Relaxed structures: Ag2CdSiTe4

Films of Ag2CdSiTe4 with (100) faces were cut to different thicknesses. Each has the bulk's composition, and bare surfaces. Indices refer to the conventional cell of the ordered crystal (I-42m). The in-plane lattice was held at the bulk's, and all atoms relaxed.

Ag2CdSiTe4 (I-42m), relaxed in HSE06 (VASP):
{"group": "I-42m", "cell": {"a": 6.298, "c": 12.764}, "sites": [["Ag", "4d", 0, 0.5, 0.25], ["Cd", "2a", 0, 0, 0], ["Si", "2b", 0, 0, 0.5], ["Te", "8i", 0.2261, 0.2261, 0.6201]]}

The (100) surface of Ag2CdSiTe4 (I-42m), 6.3 Å film, relaxed in HSE06 (VASP):
16
Lattice="12.7641 0 0 0 6.2982 0 0 0 18.9989" pbc="T T F"
Te 11.148 2.036 6.665
Te 1.616 4.262 6.665
Cd 0 0 7.468
Si 0 3.149 8.255
Ag 10.075 0.328 8.661
Ag 2.689 5.97 8.661
Te 7.624 1.482 9.106
Te 5.14 4.817 9.106
Te 1.242 1.667 9.893
Te 11.522 4.631 9.893
Ag 3.693 2.821 10.338
Ag 9.071 3.477 10.338
Si 6.382 0 10.743
Cd 6.382 3.149 11.531
Te 4.766 1.113 12.334
Te 7.998 5.185 12.334

The (100) surface of Ag2CdSiTe4 (I-42m), 6.3 Å film, relaxed in PBEsol (Quantum ESPRESSO):
16
Lattice="12.5116 0 0 0 6.2646 0 0 0 18.9989" pbc="T T F"
Te 10.894 2.024 6.682
Te 1.618 4.24 6.682
Cd 0 0 7.527
Si 0 3.132 8.289
Ag 9.938 0.323 8.683
Ag 2.574 5.941 8.683
Te 7.504 1.468 9.037
Te 5.007 4.797 9.037
Te 1.249 1.664 9.962
Te 11.263 4.6 9.962
Ag 3.682 2.809 10.316
Ag 8.83 3.456 10.316
Si 6.256 0 10.71
Cd 6.256 3.132 11.472
Te 4.638 1.108 12.316
Te 7.874 5.157 12.316

The (100) surface of Ag2CdSiTe4 (I-42m), 6.3 Å film, relaxed in r2SCAN (VASP):
16
Lattice="12.677 0 0 0 6.3083 0 0 0 18.9989" pbc="T T F"
Te 11.056 2.037 6.665
Te 1.621 4.271 6.665
Cd 0 0 7.495
Si 0 3.154 8.269
Ag 10.054 0.315 8.674
Ag 2.623 5.994 8.674
Te 7.598 1.466 9.069
Te 5.079 4.843 9.069
Te 1.259 1.689 9.93
Te 11.418 4.62 9.93
Ag 3.715 2.84 10.325
Ag 8.962 3.469 10.325
Si 6.338 0 10.73
Cd 6.338 3.154 11.504
Te 4.718 1.117 12.334
Te 7.959 5.191 12.334

The (100) surface of Ag2CdSiTe4 (I-42m), 9.4 Å film, relaxed in HSE06 (VASP):
24
Lattice="12.7641 0 0 0 6.2982 0 0 0 22.1304" pbc="T T F"
Te 11.054 2.211 6.212
Te 1.71 4.087 6.212
Ag 10.679 0.127 7.699
Si 0 3.149 7.721
Ag 2.085 6.171 7.699
Cd 6.382 3.149 9.046
Te 1.461 1.778 9.387
Te 11.303 4.52 9.387
Te 8.082 1.16 9.524
Te 4.682 5.138 9.524
Cd 0 0 11.065
Si 6.382 0 11.065
Ag 3.28 3.149 11.065
Ag 9.485 3.149 11.065
Te 4.682 1.16 12.607
Te 8.082 5.138 12.607
Te 11.303 1.778 12.743
Te 1.461 4.52 12.743
Cd 6.382 3.149 13.084
Ag 2.085 0.127 14.431
Si 0 3.149 14.409
Ag 10.679 6.171 14.431
Te 1.71 2.211 15.919
Te 11.054 4.087 15.919

The (100) surface of Ag2CdSiTe4 (I-42m), 9.4 Å film, relaxed in PBEsol (Quantum ESPRESSO):
24
Lattice="12.5116 0 0 0 6.2646 0 0 0 22.1304" pbc="T T F"
Te 10.839 2.136 6.291
Te 1.673 4.129 6.291
Si 0 3.132 7.813
Ag 10.395 0.221 7.966
Ag 2.117 6.044 7.966
Cd 6.256 3.132 9.269
Te 8.002 1.123 9.461
Te 1.506 1.81 9.495
Te 11.006 4.455 9.495
Te 4.51 5.141 9.461
Cd 0 0 11.065
Si 6.256 0 11.065
Ag 3.472 3.132 11.065
Ag 9.039 3.132 11.065
Te 11.006 1.81 12.636
Te 1.506 4.455 12.636
Te 4.51 1.123 12.669
Te 8.002 5.141 12.669
Cd 6.256 3.132 12.862
Ag 2.117 0.221 14.165
Ag 10.395 6.044 14.165
Si 0 3.132 14.318
Te 1.673 2.136 15.839
Te 10.839 4.129 15.839

The (100) surface of Ag2CdSiTe4 (I-42m), 9.4 Å film, relaxed in r2SCAN (VASP):
24
Lattice="12.677 0 0 0 6.3083 0 0 0 22.1304" pbc="T T F"
Te 10.992 2.16 6.221
Te 1.685 4.148 6.221
Si 0 3.154 7.729
Ag 10.581 0.191 7.845
Ag 2.096 6.117 7.845
Cd 6.338 3.154 9.11
Te 1.483 1.804 9.424
Te 11.194 4.504 9.424
Te 8.063 1.152 9.486
Te 4.614 5.156 9.486
Cd 0 0 11.065
Si 6.338 0 11.065
Ag 3.38 3.154 11.065
Ag 9.297 3.154 11.065
Te 4.614 1.152 12.645
Te 8.063 5.156 12.645
Te 11.194 1.804 12.707
Te 1.483 4.504 12.707
Cd 6.338 3.154 13.021
Ag 2.096 0.191 14.286
Ag 10.581 6.117 14.286
Si 0 3.154 14.401
Te 1.685 2.16 15.91
Te 10.992 4.148 15.91

The (100) surface of Ag2CdSiTe4 (I-42m), 12.5 Å film, relaxed in HSE06 (VASP):
32
Lattice="12.7641 0 0 0 6.2982 0 0 0 25.262" pbc="T T F"
Te 11.068 2.171 6.185
Te 1.696 4.127 6.185
Ag 10.635 0.122 7.713
Si 0 3.149 7.664
Ag 2.129 6.176 7.713
Te 1.456 1.81 9.366
Te 11.308 4.488 9.366
Te 8.043 1.057 9.522
Cd 6.382 3.149 9.487
Te 4.721 5.241 9.522
Ag 9.505 3.02 10.921
Ag 3.259 3.278 10.921
Cd 0 0 10.95
Si 6.382 0 11.157
Te 4.843 1.517 12.483
Te 7.921 4.781 12.483
Te 11.225 1.632 12.779
Te 1.539 4.666 12.779
Si 0 3.149 14.105
Ag 3.123 0.129 14.341
Cd 6.382 3.149 14.312
Ag 9.641 6.169 14.341
Te 1.661 2.092 15.74
Te 11.103 4.206 15.74
Cd 0 0 15.775
Te 7.838 1.339 15.896
Te 4.926 4.959 15.896
Ag 4.253 3.027 17.549
Ag 8.512 3.271 17.549
Si 6.382 0 17.598
Te 4.686 0.978 19.077
Te 8.078 5.32 19.077

The (100) surface of Ag2CdSiTe4 (I-42m), 12.5 Å film, relaxed in PBEsol (Quantum ESPRESSO):
32
Lattice="12.5116 0 0 0 6.2646 0 0 0 25.262" pbc="T T F"
Te 10.845 2.084 6.281
Te 1.666 4.18 6.281
Si 0 3.132 7.751
Ag 10.332 0.232 8.017
Ag 2.18 6.033 8.017
Te 7.904 1.056 9.44
Te 4.607 5.208 9.44
Te 1.484 1.839 9.47
Te 11.028 4.426 9.47
Cd 6.256 3.132 10.193
Ag 9.152 3.003 10.926
Ag 3.36 3.262 10.926
Cd 0 0 10.958
Si 6.256 0 11.103
Te 4.702 1.481 12.552
Te 7.809 4.784 12.552
Te 10.958 1.651 12.71
Te 1.554 4.613 12.71
Si 0 3.132 14.159
Ag 2.896 0.129 14.336
Cd 6.256 3.132 14.304
Ag 9.616 6.135 14.336
Cd 0 0 15.069
Te 7.739 1.294 15.792
Te 1.648 2.076 15.822
Te 10.863 4.189 15.822
Te 4.772 4.971 15.792
Ag 4.076 2.9 17.245
Ag 8.436 3.364 17.245
Si 6.256 0 17.511
Te 4.589 1.048 18.981
Te 7.922 5.217 18.981

The (100) surface of Ag2CdSiTe4 (I-42m), 12.5 Å film, relaxed in r2SCAN (VASP):
32
Lattice="12.677 0 0 0 6.3083 0 0 0 25.262" pbc="T T F"
Te 11.013 2.107 6.194
Te 1.664 4.202 6.194
Si 0 3.154 7.664
Ag 10.536 0.181 7.861
Ag 2.141 6.127 7.861
Te 1.479 1.844 9.397
Te 11.198 4.464 9.397
Te 8.007 1.047 9.48
Te 4.67 5.262 9.48
Cd 6.338 3.154 9.828
Cd 0 0 10.921
Ag 9.342 3.026 10.918
Ag 3.335 3.283 10.918
Si 6.338 0 11.135
Te 4.799 1.512 12.517
Te 7.878 4.796 12.517
Te 11.137 1.642 12.745
Te 1.54 4.666 12.745
Si 0 3.154 14.127
Ag 3.003 0.128 14.344
Cd 6.338 3.154 14.341
Ag 9.674 6.18 14.344
Cd 0 0 15.434
Te 1.668 2.108 15.782
Te 11.009 4.201 15.782
Te 7.817 1.31 15.865
Te 4.86 4.998 15.865
Ag 4.197 2.973 17.401
Ag 8.48 3.335 17.401
Si 6.338 0 17.598
Te 4.674 1.047 19.068
Te 8.003 5.261 19.068

The (100) surface of Ag2CdSiTe4 (I-42m), 15.7 Å film, relaxed in HSE06 (VASP):
40
Lattice="12.7641 0 0 0 6.2982 0 0 0 28.3935" pbc="T T F"
Te 11.021 2.245 6.212
Te 1.743 4.053 6.212
Ag 10.676 0.142 7.685
Si 0 3.149 7.693
Ag 2.088 6.156 7.685
Te 1.424 1.754 9.374
Cd 6.382 3.149 9.372
Te 11.34 4.544 9.374
Te 8.057 1.069 9.504
Te 4.707 5.229 9.504
Ag 9.523 3.062 10.877
Ag 3.241 3.237 10.877
Cd 0 0 11.086
Si 6.382 0 11.118
Te 4.842 1.494 12.463
Te 7.922 4.804 12.463
Te 11.205 1.753 12.767
Te 1.559 4.545 12.767
Ag 3.168 0 14.197
Ag 9.596 0 14.197
Si 0 3.149 14.197
Cd 6.382 3.149 14.197
Te 1.559 1.753 15.627
Te 11.205 4.545 15.627
Te 7.922 1.494 15.93
Te 4.842 4.804 15.93
Cd 0 0 17.308
Si 6.382 0 17.276
Ag 3.241 3.062 17.517
Ag 9.523 3.237 17.517
Te 4.707 1.069 18.89
Te 8.057 5.229 18.89
Te 11.34 1.754 19.019
Cd 6.382 3.149 19.021
Te 1.424 4.544 19.019
Ag 2.088 0.142 20.708
Si 0 3.149 20.701
Ag 10.676 6.156 20.708
Te 1.743 2.245 22.182
Te 11.021 4.053 22.182

The (100) surface of Ag2CdSiTe4 (I-42m), 15.7 Å film, relaxed in PBEsol (Quantum ESPRESSO):
40
Lattice="12.5116 0 0 0 6.2646 0 0 0 28.3935" pbc="T T F"
Te 10.776 2.208 6.32
Te 1.735 4.057 6.32
Si 0 3.132 7.809
Ag 10.405 0.241 7.955
Ag 2.107 6.024 7.955
Te 7.956 1.048 9.432
Te 4.555 5.217 9.432
Te 1.44 1.759 9.504
Te 11.072 4.506 9.504
Cd 6.256 3.132 9.865
Ag 9.161 3.052 10.885
Ag 3.351 3.212 10.885
Si 6.256 0 11.067
Cd 0 0 11.174
Te 4.718 1.466 12.518
Te 7.793 4.799 12.518
Te 10.917 1.775 12.73
Te 1.595 4.489 12.73
Ag 3.037 0 14.197
Ag 9.475 0 14.197
Si 0 3.132 14.197
Cd 6.256 3.132 14.197
Te 1.595 1.775 15.663
Te 10.917 4.489 15.663
Te 7.793 1.466 15.875
Te 4.718 4.799 15.875
Cd 0 0 17.219
Si 6.256 0 17.326
Ag 3.351 3.052 17.508
Ag 9.161 3.212 17.508
Cd 6.256 3.132 18.529
Te 11.072 1.759 18.89
Te 1.44 4.506 18.89
Te 4.555 1.048 18.961
Te 7.956 5.217 18.961
Ag 2.107 0.241 20.439
Ag 10.405 6.024 20.439
Si 0 3.132 20.584
Te 1.735 2.208 22.073
Te 10.776 4.057 22.073

The (100) surface of Ag2CdSiTe4 (I-42m), 15.7 Å film, relaxed in r2SCAN (VASP):
40
Lattice="12.677 0 0 0 6.3083 0 0 0 28.3935" pbc="T T F"
Te 10.95 2.207 6.216
Te 1.727 4.101 6.216
Si 0 3.154 7.696
Ag 10.592 0.202 7.814
Ag 2.085 6.106 7.814
Te 1.432 1.771 9.408
Te 11.245 4.537 9.408
Te 8.032 1.06 9.454
Cd 6.338 3.154 9.456
Te 4.645 5.248 9.454
Ag 9.379 3.066 10.862
Ag 3.298 3.243 10.862
Cd 0 0 11.109
Si 6.338 0 11.092
Te 4.795 1.491 12.474
Te 7.882 4.817 12.474
Te 11.1 1.768 12.751
Te 1.577 4.54 12.751
Ag 3.123 0 14.197
Ag 9.554 0 14.197
Si 0 3.154 14.197
Cd 6.338 3.154 14.197
Te 1.577 1.768 15.642
Te 11.1 4.54 15.642
Te 7.882 1.491 15.92
Te 4.795 4.817 15.92
Cd 0 0 17.285
Si 6.338 0 17.302
Ag 3.298 3.066 17.531
Ag 9.379 3.243 17.531
Te 4.645 1.06 18.939
Cd 6.338 3.154 18.938
Te 8.032 5.248 18.939
Te 11.245 1.771 18.985
Te 1.432 4.537 18.985
Ag 2.085 0.202 20.58
Ag 10.592 6.106 20.58
Si 0 3.154 20.698
Te 1.727 2.207 22.177
Te 10.95 4.101 22.177
